Relaxed structures from a DFT study of a neutral In atom on Si's site in clean Si(001)-2×1, with its top layer of Ge

They can include metastable forms and reference structures, such as a clean host or a free molecule. Learned potentials proposed many of the starting structures, and made any amorphous part.

A slab (Ge16H32InSi207, net moment 1 μB), relaxed in r2SCAN+rVV10 with the first 64 atoms held:
256
Lattice="15.3748 0 0 0 15.3748 0 0 0 32.5" pbc="T T F"
H 1.133 1.922 6
H 2.711 1.922 6
H 4.977 1.922 6
H 6.554 1.922 6
H 8.82 1.922 6
H 10.398 1.922 6
H 12.664 1.922 6
H 14.242 1.922 6
H 1.133 5.766 6
H 2.711 5.766 6
H 4.977 5.766 6
H 6.554 5.766 6
H 8.82 5.766 6
H 10.398 5.766 6
H 12.664 5.766 6
H 14.242 5.766 6
H 1.133 9.609 6
H 2.711 9.609 6
H 4.977 9.609 6
H 6.554 9.609 6
H 8.82 9.609 6
H 10.398 9.609 6
H 12.664 9.609 6
H 14.242 9.609 6
H 1.133 13.453 6
H 2.711 13.453 6
H 4.977 13.453 6
H 6.554 13.453 6
H 8.82 13.453 6
H 10.398 13.453 6
H 12.664 13.453 6
H 14.242 13.453 6
Si 0 1.922 6.968
Si 3.844 1.922 6.968
Si 7.687 1.922 6.968
Si 11.531 1.922 6.968
Si 0 5.766 6.968
Si 3.844 5.766 6.968
Si 7.687 5.766 6.968
Si 11.531 5.766 6.968
Si 0 9.609 6.968
Si 3.844 9.609 6.968
Si 7.687 9.609 6.968
Si 11.531 9.609 6.968
Si 0 13.453 6.968
Si 3.844 13.453 6.968
Si 7.687 13.453 6.968
Si 11.531 13.453 6.968
Si 0 0 8.327
Si 3.844 0 8.327
Si 7.687 0 8.327
Si 11.531 0 8.327
Si 0 3.844 8.327
Si 3.844 3.844 8.327
Si 7.687 3.844 8.327
Si 11.531 3.844 8.327
Si 0 7.687 8.327
Si 3.844 7.687 8.327
Si 7.687 7.687 8.327
Si 11.531 7.687 8.327
Si 0 11.531 8.327
Si 3.844 11.531 8.327
Si 7.687 11.531 8.327
Si 11.531 11.531 8.327
Si 1.922 0 9.683
Si 5.766 0 9.686
Si 9.61 0 9.682
Si 13.453 0.002 9.685
Si 1.922 3.844 9.682
Si 5.766 3.844 9.687
Si 9.609 3.844 9.682
Si 13.453 3.844 9.687
Si 1.922 7.687 9.682
Si 5.766 7.687 9.686
Si 9.609 7.687 9.682
Si 13.453 7.687 9.687
Si 1.922 11.531 9.683
Si 5.766 11.531 9.686
Si 9.609 11.531 9.682
Si 13.453 11.529 9.686
Si 1.923 1.923 11.039
Si 5.766 1.922 11.046
Si 9.609 1.922 11.038
Si 13.452 1.923 11.048
Si 1.922 5.765 11.04
Si 5.766 5.766 11.048
Si 9.609 5.766 11.039
Si 13.452 5.766 11.047
Si 1.922 9.608 11.039
Si 5.766 9.608 11.046
Si 9.609 9.608 11.038
Si 13.453 9.608 11.048
Si 1.922 13.453 11.04
Si 5.766 13.453 11.046
Si 9.609 13.453 11.039
Si 13.453 13.453 11.04
Si 0.005 1.923 12.402
Si 3.84 1.924 12.402
Si 7.692 1.922 12.401
Si 11.525 1.924 12.402
Si 0.004 5.765 12.402
Si 3.84 5.766 12.403
Si 7.692 5.765 12.403
Si 11.525 5.766 12.402
Si 0.005 9.606 12.403
Si 3.839 9.608 12.401
Si 7.692 9.607 12.401
Si 11.525 9.608 12.402
Si 0 13.452 12.398
Si 3.84 13.454 12.402
Si 7.692 13.452 12.401
Si 11.53 13.454 12.397
Si 0.001 -0.002 13.757
Si 3.835 0.002 13.76
Si 7.691 0.001 13.759
Si 11.522 0 13.757
Si 0.01 3.844 13.763
Si 3.842 3.845 13.763
Si 7.697 3.843 13.762
Si 11.523 3.846 13.764
Si 0.006 7.684 13.764
Si 3.834 7.688 13.763
Si 7.692 7.686 13.763
Si 11.518 7.687 13.763
Si 0.009 11.531 13.757
Si 3.841 11.531 13.759
Si 7.697 11.529 13.759
Si 11.53 11.533 13.756
Si 5.763 0.005 15.106
Si 13.447 0.008 15.104
Si 1.927 3.844 15.135
Si 5.772 3.845 15.108
Si 9.609 3.846 15.14
Si 13.453 3.845 15.106
Si 1.92 7.684 15.14
Si 5.762 7.686 15.107
Si 9.604 7.686 15.14
Si 13.447 7.684 15.105
Si 1.924 11.533 15.128
Si 5.77 11.527 15.104
Si 9.616 11.537 15.128
Si 13.457 11.524 15.103
Si 1.915 15.369 15.128
Si 9.607 15.373 15.13
Si 13.455 13.453 16.442
Si 1.913 1.914 16.488
Si 5.765 1.925 16.464
Si 9.61 1.916 16.496
Si 13.447 1.929 16.466
Si 1.931 5.761 16.508
Si 5.766 5.767 16.463
Si 9.598 5.766 16.513
Si 13.45 5.765 16.461
Si 1.919 9.616 16.493
Si 5.766 9.607 16.461
Si 9.618 9.619 16.492
Si 13.458 9.601 16.462
Si 1.931 13.451 16.498
Si 5.766 13.453 16.451
Si 9.602 13.454 16.5
Si 3.85 1.914 17.825
Si 7.675 1.927 17.838
Si 11.543 1.932 17.849
Si 15.353 1.933 17.839
Si 11.547 5.762 17.843
Si 15.354 5.761 17.835
Si 3.857 9.604 17.832
Si 7.68 9.621 17.827
Si 11.556 9.599 17.84
Si 15.358 9.601 17.843
Si 15.353 13.449 17.82
Si 3.878 13.451 17.842
Si 7.655 13.456 17.844
Si 11.555 13.456 17.82
Si 3.875 5.756 17.852
Si 7.656 5.769 17.859
Si 3.902 0.001 19.198
Si 7.646 0.004 19.203
Si 3.857 3.817 19.194
Si 7.616 3.835 19.208
Si 11.53 3.854 19.223
Si 15.322 3.853 19.209
Si 0.004 7.672 19.202
Si 3.901 7.692 19.194
Si 7.667 7.718 19.195
Si 11.587 7.678 19.21
Si 3.878 11.524 19.195
Si 7.622 11.533 19.204
Si 11.565 11.537 19.175
Si 15.328 11.535 19.186
Si 11.586 15.369 19.188
Si 15.357 15.37 19.171
Si 9.602 11.542 20.45
Si 9.622 0.019 20.461
Si 1.903 3.855 20.496
Si 9.559 3.882 20.514
Si 1.961 7.649 20.503
Si 9.626 7.669 20.495
Si 1.912 11.522 20.464
Si 1.936 15.366 20.459
Si 5.726 3.755 20.606
Si 13.425 3.846 20.637
Si 13.493 7.671 20.623
Si 5.789 7.76 20.594
Si 13.436 11.541 20.615
Si 13.485 15.372 20.605
Si 5.778 0.006 20.663
Si 5.742 11.535 20.664
Si 1.906 1.91 21.792
Si 9.601 1.931 21.814
Si 1.929 9.598 21.797
Si 9.645 9.634 21.791
Si 1.921 13.446 21.803
Si 9.629 13.454 21.796
Si 1.899 5.747 21.905
Si 9.624 5.789 21.921
Si 13.456 1.905 21.995
Si 13.464 5.762 22.036
Si 5.725 9.611 22.032
Si 13.493 9.61 21.976
Si 5.716 13.459 22.022
Si 13.482 13.464 22.007
Si 5.743 1.912 22.06
In 5.747 5.762 22.183
Si 7.767 9.518 23.241
Si 11.471 1.822 23.264
Si 3.714 1.869 23.311
Si 0.052 2.011 23.28
Si 7.764 2.045 23.332
Si 0.023 5.591 23.345
Si 11.52 5.924 23.335
Si 3.734 9.49 23.338
Si 11.527 9.463 23.257
Si 0.082 9.706 23.266
Si 0.08 13.299 23.305
Si 7.727 13.395 23.254
Si 3.748 13.627 23.328
Si 11.498 13.657 23.279
Si 7.873 5.537 23.562
Si 3.623 5.955 23.558
Ge 8.665 0.015 24.125
Ge 2.886 11.565 24.104
Ge 10.819 11.55 24.062
Ge 0.927 15.353 24.116
Ge 2.761 3.876 24.22
Ge 10.688 3.86 24.17
Ge 8.786 7.577 24.237
Ge 0.853 7.659 24.172
Ge 8.396 11.464 24.479
Ge 11.048 0.046 24.915
Ge 3.298 0.056 24.926
Ge 0.372 3.767 24.94
Ge 11.178 7.739 24.946
Ge 0.507 11.493 24.902
Ge 8.375 3.712 25.058
Ge 3.164 7.798 25.061

A slab (Ge16H32InSi207, net moment 1 μB), relaxed in r2SCAN+rVV10 with the first 64 atoms held:
256
Lattice="15.3748 0 0 0 15.3748 0 0 0 32.5" pbc="T T F"
H 1.133 1.922 6
H 2.711 1.922 6
H 4.977 1.922 6
H 6.554 1.922 6
H 8.82 1.922 6
H 10.398 1.922 6
H 12.664 1.922 6
H 14.242 1.922 6
H 1.133 5.766 6
H 2.711 5.766 6
H 4.977 5.766 6
H 6.554 5.766 6
H 8.82 5.766 6
H 10.398 5.766 6
H 12.664 5.766 6
H 14.242 5.766 6
H 1.133 9.609 6
H 2.711 9.609 6
H 4.977 9.609 6
H 6.554 9.609 6
H 8.82 9.609 6
H 10.398 9.609 6
H 12.664 9.609 6
H 14.242 9.609 6
H 1.133 13.453 6
H 2.711 13.453 6
H 4.977 13.453 6
H 6.554 13.453 6
H 8.82 13.453 6
H 10.398 13.453 6
H 12.664 13.453 6
H 14.242 13.453 6
Si 0 1.922 6.968
Si 3.844 1.922 6.968
Si 7.687 1.922 6.968
Si 11.531 1.922 6.968
Si 0 5.766 6.968
Si 3.844 5.766 6.968
Si 7.687 5.766 6.968
Si 11.531 5.766 6.968
Si 0 9.609 6.968
Si 3.844 9.609 6.968
Si 7.687 9.609 6.968
Si 11.531 9.609 6.968
Si 0 13.453 6.968
Si 3.844 13.453 6.968
Si 7.687 13.453 6.968
Si 11.531 13.453 6.968
Si 0 0 8.327
Si 3.844 0 8.327
Si 7.687 0 8.327
Si 11.531 0 8.327
Si 0 3.844 8.327
Si 3.844 3.844 8.327
Si 7.687 3.844 8.327
Si 11.531 3.844 8.327
Si 0 7.687 8.327
Si 3.844 7.687 8.327
Si 7.687 7.687 8.327
Si 11.531 7.687 8.327
Si 0 11.531 8.327
Si 3.844 11.531 8.327
Si 7.687 11.531 8.327
Si 11.531 11.531 8.327
Si 1.923 0 9.682
Si 5.766 0 9.686
Si 9.609 0 9.682
Si 13.453 0 9.681
Si 1.922 3.843 9.682
Si 5.765 3.844 9.687
Si 9.609 3.843 9.682
Si 13.453 3.843 9.687
Si 1.922 7.687 9.682
Si 5.766 7.687 9.687
Si 9.609 7.687 9.682
Si 13.453 7.687 9.686
Si 1.922 11.532 9.683
Si 5.765 11.531 9.688
Si 9.609 11.532 9.683
Si 13.453 11.532 9.687
Si 1.923 1.921 11.039
Si 5.765 1.921 11.048
Si 9.608 1.921 11.039
Si 13.453 1.917 11.042
Si 1.922 5.765 11.039
Si 5.765 5.765 11.048
Si 9.609 5.765 11.039
Si 13.453 5.765 11.047
Si 1.922 9.609 11.038
Si 5.765 9.609 11.048
Si 9.609 9.61 11.039
Si 13.453 9.609 11.046
Si 1.923 13.454 11.04
Si 5.765 13.454 11.048
Si 9.608 13.454 11.039
Si 13.453 13.459 11.042
Si 0.003 1.915 12.398
Si 3.84 1.921 12.404
Si 7.691 1.921 12.404
Si 11.528 1.916 12.397
Si 0.005 5.764 12.401
Si 3.838 5.766 12.403
Si 7.693 5.765 12.403
Si 11.526 5.765 12.401
Si 0.005 9.609 12.401
Si 3.838 9.609 12.402
Si 7.693 9.608 12.402
Si 11.526 9.61 12.401
Si 0.003 13.459 12.398
Si 3.84 13.454 12.404
Si 7.691 13.454 12.404
Si 11.528 13.46 12.397
Si 0.007 0 13.767
Si 3.832 0.001 13.767
Si 7.691 0 13.767
Si 11.516 0.001 13.766
Si 0.006 3.836 13.752
Si 3.839 3.844 13.762
Si 7.698 3.843 13.763
Si 11.532 3.836 13.752
Si 0.005 7.686 13.761
Si 3.831 7.688 13.762
Si 7.693 7.687 13.762
Si 11.52 7.687 13.76
Si 0.005 11.538 13.751
Si 3.839 11.532 13.761
Si 7.698 11.531 13.761
Si 11.533 11.539 13.75
Si 1.921 0.001 15.148
Si 5.761 0.001 15.112
Si 9.601 0 15.149
Si 13.448 0 15.106
Si 1.917 3.833 15.125
Si 5.769 3.848 15.108
Si 9.622 3.831 15.125
Si 13.457 3.842 15.101
Si 1.917 7.686 15.138
Si 5.762 7.687 15.103
Si 9.608 7.686 15.138
Si 13.448 7.686 15.103
Si 1.916 11.541 15.123
Si 5.769 11.526 15.106
Si 9.624 11.542 15.122
Si 13.457 11.53 15.101
Si 1.925 1.925 16.513
Si 5.764 1.927 16.464
Si 9.603 1.925 16.514
Si 13.45 1.923 16.457
Si 1.91 5.748 16.487
Si 9.622 5.747 16.486
Si 5.765 5.771 16.462
Si 13.453 5.763 16.455
Si 1.907 9.626 16.483
Si 5.765 9.605 16.461
Si 9.624 9.627 16.482
Si 13.452 9.608 16.456
Si 1.925 13.449 16.511
Si 5.764 13.448 16.459
Si 9.603 13.448 16.511
Si 13.452 13.45 16.454
Si 11.554 1.923 17.844
Si 15.347 1.927 17.841
Si 3.846 5.76 17.82
Si 7.686 5.755 17.816
Si 11.559 5.765 17.839
Si 15.348 5.766 17.84
Si 3.844 9.614 17.813
Si 7.689 9.617 17.811
Si 11.558 9.602 17.841
Si 15.348 9.606 17.84
Si 11.556 13.448 17.838
Si 15.348 13.448 17.839
Si 3.874 1.929 17.856
Si 7.653 1.931 17.857
Si 3.874 13.446 17.852
Si 7.653 13.443 17.852
Si 3.8 7.691 19.133
Si 7.782 7.69 19.122
Si 3.908 -0.001 19.212
Si 15.35 0 19.189
Si 11.552 3.847 19.203
Si 15.311 3.848 19.204
Si 3.87 3.859 19.217
Si 7.617 3.86 19.221
Si 11.616 7.682 19.211
Si 15.335 7.686 19.207
Si 3.868 11.516 19.208
Si 7.622 11.515 19.212
Si 11.554 11.525 19.198
Si 15.311 11.526 19.201
Si 7.653 15.372 19.206
Si 11.588 15.37 19.194
Si 1.939 0 20.468
Si 1.897 3.849 20.478
Si 9.584 3.848 20.48
Si 1.916 7.684 20.468
Si 9.665 7.678 20.467
Si 1.898 11.525 20.473
Si 9.588 11.524 20.473
Si 9.626 15.37 20.467
Si 13.425 3.844 20.647
Si 13.482 7.683 20.646
Si 13.426 11.526 20.644
Si 13.477 15.372 20.628
Si 5.737 3.84 20.684
In 5.806 7.662 20.697
Si 5.738 11.521 20.669
Si 5.787 15.369 20.667
Si 1.916 1.921 21.81
Si 9.609 1.917 21.804
Si 1.936 5.767 21.828
Si 9.598 5.763 21.838
Si 1.931 9.606 21.82
Si 9.603 9.604 21.814
Si 9.612 13.449 21.81
Si 1.918 13.451 21.806
Si 13.45 1.912 22.021
Si 13.455 5.765 22.042
Si 13.454 9.603 22.036
Si 13.452 13.456 22.022
Si 5.762 1.91 22.07
Si 5.763 13.45 22.066
Si 5.758 9.754 22.242
Si 5.764 5.619 22.256
Si 3.746 1.795 23.327
Si 11.46 1.792 23.29
Si 0.061 2.037 23.3
Si 7.779 2.034 23.321
Si 0.073 5.629 23.317
Si 11.463 5.898 23.321
Si 11.457 9.486 23.305
Si 0.074 9.732 23.311
Si 0.065 13.325 23.299
Si 7.774 13.291 23.323
Si 3.749 13.565 23.32
Si 11.466 13.593 23.299
Si 7.799 5.565 23.414
Si 3.735 5.845 23.399
Si 3.735 9.503 23.386
Si 7.803 9.735 23.375
Ge 10.635 3.836 24.145
Ge 0.922 7.68 24.147
Ge 10.634 11.546 24.137
Ge 8.655 15.349 24.114
Ge 0.933 15.368 24.125
Ge 2.817 3.806 24.198
Ge 8.649 7.653 24.171
Ge 2.822 11.55 24.182
Ge 11.028 0.005 24.919
Ge 0.433 3.817 24.936
Ge 11.033 7.696 24.929
Ge 0.441 11.54 24.933
Ge 3.306 15.365 24.936
Ge 8.292 3.769 24.998
Ge 3.286 7.681 24.98
Ge 8.283 11.541 24.974

A slab (Ge16H32InSi207, net moment 1 μB), relaxed in r2SCAN+rVV10 with the first 64 atoms held:
256
Lattice="15.3748 0 0 0 15.3748 0 0 0 32.5" pbc="T T F"
H 1.133 1.922 6
H 2.711 1.922 6
H 4.977 1.922 6
H 6.554 1.922 6
H 8.82 1.922 6
H 10.398 1.922 6
H 12.664 1.922 6
H 14.242 1.922 6
H 1.133 5.766 6
H 2.711 5.766 6
H 4.977 5.766 6
H 6.554 5.766 6
H 8.82 5.766 6
H 10.398 5.766 6
H 12.664 5.766 6
H 14.242 5.766 6
H 1.133 9.609 6
H 2.711 9.609 6
H 4.977 9.609 6
H 6.554 9.609 6
H 8.82 9.609 6
H 10.398 9.609 6
H 12.664 9.609 6
H 14.242 9.609 6
H 1.133 13.453 6
H 2.711 13.453 6
H 4.977 13.453 6
H 6.554 13.453 6
H 8.82 13.453 6
H 10.398 13.453 6
H 12.664 13.453 6
H 14.242 13.453 6
Si 0 1.922 6.968
Si 3.844 1.922 6.968
Si 7.687 1.922 6.968
Si 11.531 1.922 6.968
Si 0 5.766 6.968
Si 3.844 5.766 6.968
Si 7.687 5.766 6.968
Si 11.531 5.766 6.968
Si 0 9.609 6.968
Si 3.844 9.609 6.968
Si 7.687 9.609 6.968
Si 11.531 9.609 6.968
Si 0 13.453 6.968
Si 3.844 13.453 6.968
Si 7.687 13.453 6.968
Si 11.531 13.453 6.968
Si 0 0 8.327
Si 3.844 0 8.327
Si 7.687 0 8.327
Si 11.531 0 8.327
Si 0 3.844 8.327
Si 3.844 3.844 8.327
Si 7.687 3.844 8.327
Si 11.531 3.844 8.327
Si 0 7.687 8.327
Si 3.844 7.687 8.327
Si 7.687 7.687 8.327
Si 11.531 7.687 8.327
Si 0 11.531 8.327
Si 3.844 11.531 8.327
Si 7.687 11.531 8.327
Si 11.531 11.531 8.327
Si 5.766 0 9.689
Si 9.608 0 9.683
Si 1.922 3.843 9.682
Si 5.765 3.843 9.689
Si 9.609 3.843 9.683
Si 13.454 3.842 9.687
Si 1.922 7.687 9.682
Si 5.766 7.687 9.689
Si 9.61 7.687 9.683
Si 13.454 7.687 9.687
Si 1.92 11.536 9.679
Si 5.766 11.531 9.688
Si 9.608 11.531 9.683
Si 13.455 11.536 9.683
Si 1.921 15.372 9.68
Si 13.455 15.37 9.684
Si 1.917 1.917 11.034
Si 9.608 1.921 11.041
Si 13.46 1.914 11.039
Si 1.921 5.764 11.04
Si 9.61 5.765 11.04
Si 13.454 5.764 11.048
Si 1.913 9.615 11.03
Si 5.765 9.61 11.049
Si 9.607 9.61 11.039
Si 13.46 9.616 11.038
Si 1.919 13.453 11.041
Si 9.606 13.453 11.041
Si 5.766 1.921 11.05
Si 5.765 5.765 11.05
Si 5.764 13.453 11.051
Si 13.45 13.453 11.051
Si 0.006 1.917 12.404
Si 3.831 1.913 12.395
Si 7.692 1.925 12.41
Si 11.536 1.909 12.388
Si 0.007 5.763 12.406
Si 3.838 5.764 12.407
Si 7.693 5.765 12.405
Si 11.528 5.764 12.402
Si 0.005 9.608 12.403
Si 3.826 9.622 12.389
Si 7.692 9.605 12.408
Si 11.537 9.622 12.385
Si 0.003 13.451 12.405
Si 3.835 13.454 12.406
Si 7.69 13.453 12.408
Si 11.521 13.453 12.407
Si 11.54 3.824 13.741
Si 3.811 7.706 13.742
Si 11.534 7.707 13.735
Si 3.826 0 13.766
Si 7.688 0.002 13.769
Si 11.513 0 13.765
Si 0.013 3.838 13.764
Si 3.826 3.831 13.753
Si 7.702 3.849 13.773
Si 0.004 7.686 13.765
Si 7.694 7.682 13.769
Si 0.008 11.529 13.765
Si 3.831 11.532 13.764
Si 7.695 11.529 13.766
Si 11.521 11.53 13.764
Si 0.001 15.371 13.766
Si 5.755 0.003 15.11
Si 9.599 0.003 15.149
Si 1.924 3.838 15.148
Si 5.757 3.835 15.097
Si 9.642 3.832 15.12
Si 13.458 3.837 15.103
Si 1.915 7.682 15.147
Si 5.736 7.703 15.079
Si 9.637 7.696 15.112
Si 13.447 7.682 15.103
Si 1.921 11.527 15.145
Si 5.763 11.532 15.107
Si 9.608 11.526 15.146
Si 13.453 11.527 15.105
Si 1.912 15.37 15.146
Si 13.443 15.37 15.106
Si 5.613 5.783 16.378
Si 9.736 5.771 16.425
Si 1.914 1.916 16.515
Si 5.758 1.923 16.469
Si 9.599 1.927 16.519
Si 13.446 1.917 16.458
Si 1.894 5.759 16.52
Si 13.474 5.758 16.458
Si 1.913 9.605 16.513
Si 5.751 9.61 16.458
Si 9.603 9.6 16.51
Si 13.446 9.604 16.454
Si 1.914 13.448 16.516
Si 13.447 13.448 16.459
Si 5.757 13.454 16.46
Si 9.601 13.451 16.513
Si 11.551 1.912 17.845
Si 15.337 1.914 17.846
Si 11.594 5.753 17.833
Si 3.862 9.603 17.848
Si 7.648 9.641 17.845
Si 11.552 9.601 17.84
Si 15.337 9.601 17.844
Si 3.864 13.449 17.85
Si 7.651 13.448 17.847
Si 11.552 13.446 17.844
Si 15.339 13.444 17.849
Si 3.862 1.914 17.851
Si 7.65 1.882 17.863
In 7.673 5.74 17.862
Si 3.828 5.758 17.851
Si 15.342 5.753 17.852
Si 3.859 3.832 19.214
Si 11.531 3.833 19.205
Si 15.294 3.829 19.213
Si 3.893 7.684 19.21
Si 11.585 7.677 19.195
Si 15.337 7.679 19.204
Si 3.855 11.525 19.207
Si 7.603 11.546 19.21
Si 11.545 11.521 19.199
Si 15.298 11.519 19.207
Si 7.652 15.348 19.217
Si 3.9 15.368 19.214
Si 11.588 15.367 19.205
Si 15.341 15.368 19.207
Si 7.582 3.695 19.329
Si 7.632 7.845 19.317
Si 1.886 3.831 20.478
Si 9.575 3.795 20.508
Si 1.93 7.685 20.476
Si 9.636 7.687 20.487
Si 1.886 11.523 20.476
Si 9.574 11.519 20.465
Si 1.935 15.37 20.478
Si 9.629 15.367 20.475
Si 5.697 3.788 20.712
Si 13.404 3.823 20.655
Si 5.753 7.699 20.696
Si 13.464 7.673 20.65
Si 5.72 11.519 20.662
Si 13.412 11.514 20.651
Si 5.777 15.362 20.669
Si 13.468 15.362 20.654
Si 1.912 1.912 21.829
Si 1.906 5.759 21.811
Si 9.585 5.751 21.811
Si 1.907 9.604 21.822
Si 9.605 9.619 21.84
Si 1.905 13.446 21.815
Si 9.6 13.441 21.807
Si 9.625 1.885 21.867
Si 13.432 5.748 22.04
Si 13.439 9.591 22.045
Si 13.436 13.436 22.038
Si 5.725 1.882 22.106
Si 13.436 1.902 22.055
Si 5.747 5.748 22.06
Si 5.721 9.617 22.087
Si 5.743 13.44 22.061
Si 0.06 2.038 23.318
Si 7.749 2.024 23.341
Si 0.056 5.625 23.308
Si 7.748 5.618 23.322
Si 3.742 5.868 23.319
Si 11.432 5.855 23.304
Si 11.461 9.44 23.342
Si 0.058 9.727 23.317
Si 7.745 9.718 23.319
Si 0.054 13.313 23.308
Si 7.756 13.304 23.306
Si 11.438 13.543 23.304
Si 3.737 13.557 23.328
Si 3.733 1.745 23.369
Si 11.468 1.736 23.367
Si 3.733 9.47 23.353
Ge 2.878 3.815 24.138
Ge 10.591 3.796 24.134
Ge 0.913 7.673 24.128
Ge 8.611 7.668 24.132
Ge 10.595 11.487 24.131
Ge 0.905 15.357 24.139
Ge 8.62 15.35 24.146
Ge 2.857 11.517 24.15
Ge 0.497 3.835 24.925
Ge 8.212 3.827 24.935
Ge 10.992 7.64 24.931
Ge 3.286 7.657 24.941
Ge 0.476 11.525 24.933
Ge 8.207 11.516 24.924
Ge 3.269 15.329 24.965
Ge 11.003 15.304 24.959
